Relaxed structures: Ta2CoAl3

One point defect at a time was put into Ta2CoAl3: Co vacancy; Ta vacancy; Al-on-Ta antisite. The perfect cell has 24 atoms. Its lattice was held, and the atoms relaxed.

Ta2CoAl3 (R-3m), relaxed in N12 (VASP):
{"group": "R-3m", "cell": {"a": 5.019, "c": 11.703}, "sites": [["Al", "9d", 0, 0.5, 0.5], ["Co", "3a", 0, 0, 0], ["Ta", "6c", 0, 0, 0.3769]]}

A neutral Co vacancy in Ta2CoAl3 (R-3m), 24-atom cell, relaxed in r2SCAN (our DFT code):
{"group": "R-3m", "cell": {"a": 10.122, "c": 11.787}, "sites": [["Al", "18g", 0, 0.2501, 0.5], ["Al", "18h", 0.0841, 0.1682, 0.1596], ["Co", "9e", 0, 0.5, 0], ["Ta", "6c", 0, 0, 0.3734], ["Ta", "18h", 0.0088, 0.5044, 0.3786]]}

A neutral Co vacancy in Ta2CoAl3 (R-3m), 24-atom cell, relaxed in PBEsol (our DFT code):
{"group": "R-3m", "cell": {"a": 10.104, "c": 11.723}, "sites": [["Al", "18g", 0, 0.25, 0.5], ["Al", "18h", 0.084, 0.1679, 0.158], ["Co", "9e", 0, 0.5, 0], ["Ta", "6c", 0, 0, 0.3729], ["Ta", "18h", 0.0103, 0.5052, 0.3791]]}

A neutral Co vacancy in Ta2CoAl3 (R-3m), 24-atom cell, relaxed in N12 (VASP):
{"group": "R-3m", "cell": {"a": 10.038, "c": 11.703}, "sites": [["Al", "18g", 0, 0.2499, 0.5], ["Al", "18h", 0.0834, 0.1669, 0.1588], ["Co", "9e", 0, 0.5, 0], ["Ta", "6c", 0, 0, 0.3736], ["Ta", "18h", 0.0086, 0.5043, 0.3784]]}

A neutral Ta vacancy in Ta2CoAl3 (R-3m), 24-atom cell, relaxed in r2SCAN (our DFT code):
{"group": "R3m", "cell": {"a": 10.122, "c": 11.787}, "sites": [["Al", "9b", 0.0827, 0.1655, 0.1649], ["Al", "9b", 0.1691, 0.0845, 0.8344], ["Al", "18c", 0.0815, 0.4138, 0.1682], ["Co", "3a", 0, 0, 0.9982], ["Co", "9b", 0.0046, 0.5023, 0.0013], ["Ta", "3a", 0, 0, 0.3732], ["Ta", "9b", 0.0065, 0.5033, 0.3768], ["Ta", "9b", 0.167, 0.334, 0.9548]]}

A neutral Ta vacancy in Ta2CoAl3 (R-3m), 24-atom cell, relaxed in PBEsol (our DFT code):
{"group": "R3m", "cell": {"a": 10.104, "c": 11.723}, "sites": [["Al", "9b", 0.0827, 0.1655, 0.1646], ["Al", "9b", 0.1689, 0.0844, 0.8329], ["Al", "18c", 0.0819, 0.4142, 0.169], ["Co", "3a", 0, 0, 0.9977], ["Co", "9b", 0.0069, 0.5035, 0.0015], ["Ta", "3a", 0, 0, 0.3736], ["Ta", "9b", 0.0039, 0.5019, 0.3771], ["Ta", "9b", 0.1671, 0.3342, 0.9547]]}

A neutral Ta vacancy in Ta2CoAl3 (R-3m), 24-atom cell, relaxed in N12 (VASP):
{"group": "R3m", "cell": {"a": 10.038, "c": 11.703}, "sites": [["Al", "9b", 0.0828, 0.1657, 0.1657], ["Al", "9b", 0.1677, 0.0839, 0.8336], ["Al", "18c", 0.081, 0.4135, 0.1675], ["Co", "3a", 0, 0, 0.9986], ["Co", "9b", 0.0057, 0.5028, 0.0007], ["Ta", "3a", 0, 0, 0.3768], ["Ta", "9b", 0.0009, 0.5005, 0.3763], ["Ta", "9b", 0.1668, 0.3335, 0.9561]]}

A neutral Al-on-Ta antisite in Ta2CoAl3 (R-3m), 24-atom cell, relaxed in r2SCAN (our DFT code):
{"group": "R3m", "cell": {"a": 10.122, "c": 11.787}, "sites": [["Al", "3a", 0, 0, 0.6235], ["Al", "9b", 0.0835, 0.1671, 0.1674], ["Al", "9b", 0.1688, 0.0844, 0.8418], ["Al", "18c", 0.0003, 0.252, 0.4965], ["Co", "3a", 0, 0, 0.0014], ["Co", "9b", 0.1748, 0.3496, 0.3335], ["Ta", "3a", 0, 0, 0.3726], ["Ta", "9b", 0.0048, 0.5024, 0.3779], ["Ta", "9b", 0.1679, 0.3357, 0.954]]}

A neutral Al-on-Ta antisite in Ta2CoAl3 (R-3m), 24-atom cell, relaxed in PBEsol (our DFT code):
{"group": "R3m", "cell": {"a": 10.104, "c": 11.723}, "sites": [["Al", "3a", 0, 0, 0.6242], ["Al", "9b", 0.0836, 0.1671, 0.1677], ["Al", "9b", 0.1688, 0.0844, 0.8419], ["Al", "18c", 0.0002, 0.2521, 0.4961], ["Co", "3a", 0, 0, 0.0018], ["Co", "9b", 0.1748, 0.3495, 0.3333], ["Ta", "3a", 0, 0, 0.3729], ["Ta", "9b", 0.0044, 0.5022, 0.378], ["Ta", "9b", 0.1679, 0.3357, 0.9539]]}

A neutral Al-on-Ta antisite in Ta2CoAl3 (R-3m), 24-atom cell, relaxed in N12 (VASP):
{"group": "R3m", "cell": {"a": 10.038, "c": 11.703}, "sites": [["Al", "3a", 0, 0, 0.6229], ["Al", "9b", 0.0836, 0.1671, 0.1661], ["Al", "9b", 0.1676, 0.0838, 0.8389], ["Al", "18c", 0.0005, 0.2524, 0.4985], ["Co", "3a", 0, 0, 0.0008], ["Co", "9b", 0.1702, 0.3405, 0.3333], ["Ta", "3a", 0, 0, 0.3725], ["Ta", "9b", 0.0014, 0.5007, 0.3773], ["Ta", "9b", 0.1672, 0.3343, 0.9554]]}
